Relaxed structures: NbAsO5

Films of NbAsO5 with (100) faces were cut to different thicknesses. Each has the bulk's composition, and bare surfaces. Indices refer to the conventional cell of the ordered crystal (P4/n). The in-plane lattice was held at the bulk's, and all atoms relaxed.

NbAsO5 (P4/n), relaxed in HSE06:
{"group": "P4/n", "origin": 2, "cell": {"a": 6.609, "c": 4.125}, "sites": [["As", "2a", 0.25, 0.75, 0], ["Nb", "2c", 0.25, 0.25, 0.7087], ["O", "2c", 0.25, 0.25, 0.2859], ["O", "8g", 0.0448, 0.7123, 0.2283]]}

The (100) surface of NbAsO5 (P4/n), 6.6 Å film, relaxed in HSE06:
14
Lattice="6.6125 0 0 0 4.1285 0 0 0 19.0065" pbc="T T F"
O 3.306 1.083 6.186
As 3.306 0.119 7.458
O 1.872 3.319 7.672
O 4.74 3.319 7.673
O -0.001 1.299 7.951
Nb 0 3.043 8.14
O 3.305 0.92 9.03
O 0.001 3.209 9.976
Nb 3.306 1.085 10.866
O 3.307 2.829 11.055
O 1.434 0.81 11.334
O 5.178 0.81 11.333
As 0 4.01 11.549
O 0 3.045 12.821

The (100) surface of NbAsO5 (P4/n), 6.6 Å film, relaxed in PBEsol:
14
Lattice="6.6021 0 0 0 4.0423 0 0 0 19.0065" pbc="T T F"
O 3.303 1.07 6.135
As 3.301 0.118 7.431
O 1.878 3.197 7.671
O 4.724 3.197 7.675
O 0 1.192 7.933
Nb 0 2.981 8.149
O 3.299 0.944 9.016
O 0.002 3.098 9.991
Nb 3.301 1.061 10.857
O 3.301 2.85 11.073
O 1.423 0.846 11.336
O 5.179 0.846 11.331
As 0 3.924 11.576
O 6.6 2.973 12.871

The (100) surface of NbAsO5 (P4/n), 6.6 Å film, relaxed in r2SCAN:
14
Lattice="6.5692 0 0 0 4.0829 0 0 0 19.0065" pbc="T T F"
O 3.288 1.06 6.147
As 3.285 0.112 7.435
O 1.873 3.234 7.67
O 4.696 3.234 7.676
O 0 1.212 7.969
Nb 0 2.988 8.163
O 3.281 0.946 8.999
O 0.004 3.136 10.008
Nb 3.284 1.095 10.844
O 3.285 2.87 11.038
O 1.412 0.849 11.337
O 5.158 0.849 11.33
As 0 3.971 11.572
O 6.566 3.023 12.86

The (100) surface of NbAsO5 (P4/n), 9.9 Å film, relaxed in HSE06:
21
Lattice="6.6125 0 0 0 4.1285 0 0 0 22.3075" pbc="T T F"
O 3.432 1.133 6.389
O 1.855 3.291 7.535
As 3.293 0.139 7.636
O 6.609 1.23 7.703
O 4.739 3.304 7.824
Nb 0.012 2.959 7.937
O 3.103 0.755 9.226
O 0.237 3.026 9.829
O 5.28 0.832 10.888
Nb 3.306 1.046 11.154
O 3.306 2.791 11.154
As 0 4.032 11.154
O 1.332 0.832 11.42
O 6.375 3.026 12.479
O 3.51 0.755 13.081
Nb 6.601 2.959 14.37
O 1.874 3.304 14.484
O 0.003 1.23 14.605
As 3.32 0.139 14.672
O 4.758 3.291 14.773
O 3.18 1.133 15.919

The (100) surface of NbAsO5 (P4/n), 9.9 Å film, relaxed in PBEsol:
21
Lattice="6.6021 0 0 0 4.0423 0 0 0 22.3075" pbc="T T F"
O 3.497 1.119 6.366
O 1.863 3.179 7.494
As 3.289 0.151 7.637
O 6.599 1.138 7.693
O 4.722 3.199 7.916
Nb 0.02 2.904 7.957
O 3.021 0.793 9.227
O 0.342 2.941 9.839
O 5.275 0.849 10.781
Nb 3.301 1.029 11.154
O 3.301 2.81 11.154
As 0 3.964 11.154
O 1.327 0.849 11.527
O 6.26 2.941 12.468
O 3.581 0.793 13.08
Nb 6.582 2.904 14.35
O 1.88 3.199 14.392
O 0.003 1.138 14.614
As 3.313 0.151 14.67
O 4.739 3.179 14.814
O 3.105 1.119 15.942

The (100) surface of NbAsO5 (P4/n), 9.9 Å film, relaxed in r2SCAN:
21
Lattice="6.5692 0 0 0 4.0829 0 0 0 22.3075" pbc="T T F"
O 3.492 1.112 6.395
O 1.857 3.22 7.494
As 3.27 0.145 7.655
O 6.565 1.161 7.724
O 4.685 3.236 7.944
Nb 0.018 2.916 7.97
O 2.984 0.799 9.226
O 0.354 2.99 9.854
O 5.255 0.848 10.767
Nb 3.285 1.063 11.154
O 3.285 2.831 11.154
As 0 4.007 11.154
O 1.314 0.848 11.541
O 6.215 2.99 12.454
O 3.585 0.799 13.082
Nb 6.551 2.916 14.338
O 1.884 3.236 14.364
O 0.005 1.161 14.584
As 3.3 0.145 14.652
O 4.712 3.22 14.814
O 3.077 1.112 15.912

The (100) surface of NbAsO5 (P4/n), 13.2 Å film, relaxed in HSE06:
28
Lattice="6.6125 0 0 0 4.1285 0 0 0 25.6085" pbc="T T F"
O 3.408 1.162 6.277
As 3.295 0.192 7.542
O 1.852 3.357 7.55
O 6.61 1.313 7.811
O 4.734 3.37 7.779
Nb 0.009 3.046 8.02
O 3.144 0.898 9.116
O 0.187 3.149 9.894
O 5.277 0.954 10.904
Nb 3.305 1.181 10.998
O 3.305 2.926 11.053
As 6.598 0.013 11.263
O 1.363 0.935 11.363
O 6.359 3.205 12.599
O 3.56 0.924 13.009
O 1.943 3.194 14.245
As 3.321 4.116 14.346
O 0.001 1.202 14.555
Nb 0.001 2.947 14.61
O 4.642 3.175 14.704
O 3.12 0.979 15.714
O 0.162 3.231 16.493
Nb 3.297 1.082 17.589
O 5.185 0.758 17.829
O 3.309 2.815 17.797
O 1.454 0.771 18.058
As 0.011 3.937 18.067
O 6.511 2.967 19.332

The (100) surface of NbAsO5 (P4/n), 13.2 Å film, relaxed in PBEsol:
28
Lattice="6.6021 0 0 0 4.0423 0 0 0 25.6085" pbc="T T F"
O 3.467 1.155 6.254
As 3.288 0.198 7.536
O 1.853 3.243 7.501
O 6.598 1.219 7.803
O 4.711 3.262 7.861
Nb 0.015 2.993 8.041
O 3.061 0.919 9.118
O 0.284 3.063 9.908
O 5.27 0.958 10.811
Nb 3.292 1.15 11.001
O 3.296 2.932 11.074
As 6.579 0.018 11.282
O 1.36 0.949 11.474
O 6.242 3.097 12.597
O 3.661 0.945 13.011
O 1.941 3.093 14.134
As 3.324 4.025 14.327
O 0.005 1.11 14.535
Nb 0.009 2.893 14.608
O 4.633 3.084 14.797
O 3.017 0.979 15.701
O 0.24 3.124 16.491
Nb 3.286 1.049 17.567
O 5.192 0.78 17.747
O 3.305 2.823 17.805
O 1.448 0.8 18.108
As 0.013 3.845 18.073
O 6.436 2.887 19.355

The (100) surface of NbAsO5 (P4/n), 13.2 Å film, relaxed in r2SCAN:
28
Lattice="6.5692 0 0 0 4.0829 0 0 0 25.6085" pbc="T T F"
O 3.466 1.144 6.292
O 1.847 3.279 7.509
As 3.27 0.189 7.563
O 6.565 1.237 7.839
O 4.675 3.295 7.899
Nb 0.015 2.998 8.063
O 3.024 0.921 9.124
O 0.301 3.101 9.932
O 5.254 0.953 10.803
Nb 3.277 1.178 11.008
O 3.282 2.947 11.073
As 6.548 0.015 11.286
O 1.347 0.943 11.502
O 6.193 3.147 12.593
O 3.661 0.936 13.015
O 1.937 3.14 14.107
As 3.306 4.068 14.322
O 0.002 1.136 14.536
Nb 0.008 2.905 14.601
O 4.6 3.13 14.806
O 2.984 0.982 15.676
O 0.261 3.162 16.485
Nb 3.27 1.085 17.546
O 5.179 0.788 17.709
O 3.289 2.846 17.769
As 0.015 3.894 18.045
O 1.437 0.804 18.1
O 6.388 2.939 19.316

The (100) surface of NbAsO5 (P4/n), 16.5 Å film, relaxed in HSE06:
35
Lattice="6.6125 0 0 0 4.1285 0 0 0 28.9094" pbc="T T F"
O 3.421 1.173 6.342
O 1.856 3.34 7.537
As 3.294 0.182 7.591
O 6.61 1.287 7.739
O 4.735 3.353 7.799
Nb 0.011 3.017 7.968
O 3.124 0.832 9.181
O 0.212 3.099 9.845
O 5.276 0.891 10.899
Nb 3.304 1.111 11.082
O 3.306 2.855 11.12
As 6.601 4.079 11.208
O 1.35 0.872 11.394
O 6.35 3.086 12.509
O 3.545 0.841 13.074
O 1.941 3.111 14.215
O 0 1.087 14.455
Nb 0 2.831 14.455
As 3.306 4.062 14.455
O 4.671 3.111 14.695
O 3.067 0.841 15.836
O 0.262 3.086 16.4
O 5.262 0.872 17.515
As 0.011 4.079 17.702
Nb 3.308 1.111 17.828
O 3.306 2.855 17.789
O 1.337 0.891 18.01
O 6.4 3.099 19.064
O 3.489 0.832 19.728
Nb 6.601 3.017 20.942
O 1.878 3.353 21.11
O 0.002 1.287 21.171
As 3.318 0.182 21.319
O 4.756 3.34 21.373
O 3.191 1.173 22.567

The (100) surface of NbAsO5 (P4/n), 16.5 Å film, relaxed in PBEsol:
35
Lattice="6.6021 0 0 0 4.0423 0 0 0 28.9094" pbc="T T F"
O 3.485 1.155 6.322
O 1.863 3.22 7.498
As 3.29 0.184 7.593
O 6.6 1.188 7.738
O 4.716 3.239 7.893
Nb 0.019 2.957 7.995
O 3.042 0.857 9.187
O 0.313 3.011 9.864
O 5.268 0.903 10.803
Nb 3.294 1.085 11.086
O 3.3 2.866 11.136
As 6.585 4.005 11.221
O 1.344 0.893 11.498
O 6.241 2.998 12.511
O 3.624 0.865 13.077
O 1.94 3.026 14.131
O 0 1.008 14.455
Nb 0 2.788 14.455
As 3.301 3.989 14.455
O 4.663 3.026 14.778
O 2.978 0.865 15.832
O 0.361 2.998 16.398
O 5.258 0.893 17.412
As 0.017 4.005 17.688
Nb 3.308 1.085 17.823
O 3.302 2.866 17.774
O 1.334 0.903 18.106
O 6.289 3.011 19.045
O 3.56 0.857 19.723
Nb 6.583 2.957 20.915
O 1.887 3.239 21.016
O 0.002 1.188 21.172
As 3.312 0.184 21.316
O 4.739 3.22 21.411
O 3.117 1.155 22.587

The (100) surface of NbAsO5 (P4/n), 16.5 Å film, relaxed in r2SCAN:
35
Lattice="6.5692 0 0 0 4.0829 0 0 0 28.9094" pbc="T T F"
O 3.481 1.146 6.367
O 1.856 3.259 7.513
As 3.271 0.178 7.626
O 6.565 1.209 7.783
O 4.679 3.275 7.937
Nb 0.017 2.966 8.024
O 3.005 0.863 9.199
O 0.327 3.055 9.896
O 5.25 0.9 10.804
Nb 3.277 1.118 11.1
O 3.284 2.885 11.144
As 6.552 4.047 11.235
O 1.33 0.89 11.531
O 6.192 3.048 12.514
O 3.625 0.864 13.091
O 1.939 3.072 14.113
O 0 1.037 14.455
Nb 0 2.803 14.455
As 3.285 4.032 14.455
O 4.63 3.072 14.796
O 2.944 0.864 15.819
O 0.377 3.048 16.395
O 5.239 0.89 17.379
As 0.017 4.047 17.674
Nb 3.292 1.118 17.809
O 3.285 2.885 17.766
O 1.32 0.9 18.106
O 6.242 3.055 19.013
O 3.565 0.863 19.71
Nb 6.552 2.966 20.885
O 1.891 3.275 20.972
O 0.004 1.209 21.126
As 3.298 0.178 21.283
O 4.713 3.259 21.396
O 3.088 1.146 22.543
